Relaxed structures from a DFT study of CCC adsorbed on Si-terminated Mo5Si3(110)

They can include metastable forms and reference structures, such as a clean host or a free molecule. Learned potentials proposed many of the starting structures, and made any amorphous part.

A slab (C3Mo30Si24), relaxed in rev-vdW-DF2 with the first 21 atoms held:
57
Lattice="10.0396 0 0 -0.743 10.012 0 0 0 20" pbc="T T F"
Si 9.141 0.834 6
Si 7.344 2.503 6
Si 5.547 4.172 6
Si 3.75 5.84 6
Si 1.953 7.509 6
Si 0.156 9.178 6
Mo 6.842 0.161 7.01
Mo 1.4 1.508 7.01
Mo 3.248 3.498 7.01
Mo 7.846 4.845 7.01
Mo -0.346 6.835 7.01
Mo 4.251 8.183 7.01
Si 4.121 0.834 7.129
Si 0.527 4.172 7.129
Si 6.973 7.509 7.129
Mo 8.93 2.409 8.058
Mo 5.758 2.597 8.058
Mo 5.335 5.746 8.058
Mo 2.164 5.935 8.058
Mo 1.741 9.083 8.058
Mo 8.61 9.272 8.058
Mo 4.997 0.012 9.423
Si 0.763 0.831 9.386
Si 7.463 0.856 9.399
Mo 3.236 1.647 9.423
Mo 1.409 3.347 9.405
Si 3.896 4.169 9.399
Si 7.21 4.16 9.373
Mo -0.362 4.998 9.429
Mo 7.862 6.683 9.429
Si 0.273 7.502 9.402
Si 3.624 7.497 9.386
Mo 6.085 8.328 9.405
Mo 1.736 9.078 10.736
Mo 8.951 2.442 10.79
Mo 5.754 2.593 10.78
Mo 5.367 5.77 10.79
Mo 2.142 5.923 10.759
Mo 8.599 9.249 10.759
Mo 6.814 0.105 11.742
Mo 1.424 1.517 11.734
Mo 3.194 3.466 11.742
Mo 4.258 8.207 11.734
Si 4.119 0.832 11.821
Si 0.597 4.119 11.765
Mo 7.852 4.852 11.784
Si 6.915 7.575 11.765
Mo -0.343 6.839 11.918
Si 9.143 0.812 12.784
Si 7.336 2.387 12.789
Si 5.431 4.156 12.789
Si 3.728 5.841 12.784
Si 1.984 7.524 12.794
Si 0.168 9.21 12.794
C 8.777 5.848 13.514
C 7.03 3.967 13.773
C 7.96 4.969 13.99

A slab (C3Mo30Si24), relaxed in rev-vdW-DF2 with the first 21 atoms held:
57
Lattice="10.0396 0 0 -0.743 10.012 0 0 0 20" pbc="T T F"
Si 9.141 0.834 6
Si 7.344 2.503 6
Si 5.547 4.172 6
Si 3.75 5.84 6
Si 1.953 7.509 6
Si 0.156 9.178 6
Mo 6.842 0.161 7.01
Mo 1.4 1.508 7.01
Mo 3.248 3.498 7.01
Mo 7.846 4.845 7.01
Mo -0.346 6.835 7.01
Mo 4.251 8.183 7.01
Si 4.121 0.834 7.129
Si 0.527 4.172 7.129
Si 6.973 7.509 7.129
Mo 8.93 2.409 8.058
Mo 5.758 2.597 8.058
Mo 5.335 5.746 8.058
Mo 2.164 5.935 8.058
Mo 1.741 9.083 8.058
Mo 8.61 9.272 8.058
Mo 5.003 0.016 9.421
Si 0.783 0.826 9.374
Si 7.459 0.842 9.374
Mo 3.239 1.653 9.421
Mo 1.411 3.35 9.425
Si 3.882 4.163 9.374
Si 7.233 4.185 9.396
Si 0.267 7.496 9.396
Si 3.618 7.517 9.374
Mo 6.088 8.33 9.425
Mo -0.346 4.983 9.508
Mo 7.846 6.698 9.508
Mo 8.963 2.411 10.707
Mo 5.774 2.614 10.716
Mo 5.335 5.78 10.706
Mo 2.165 5.901 10.706
Mo 1.725 9.066 10.716
Mo 8.576 9.27 10.707
Mo 6.826 0.164 11.728
Mo 1.416 1.504 11.728
Mo 3.253 3.483 11.728
Mo 4.246 8.198 11.729
Si 4.121 0.834 11.814
Mo -0.301 6.883 11.85
Mo 7.801 4.797 11.85
Si 0.675 4.035 11.965
Si 6.825 7.646 11.965
Si 9.141 0.834 12.732
Si 3.75 5.84 12.732
Si 7.344 2.459 12.754
Si 5.503 4.168 12.754
Si 1.996 7.513 12.754
Si 0.156 9.221 12.754
C -0.352 4.988 13.144
C 7.852 6.692 13.144
C 8.77 5.84 13.585
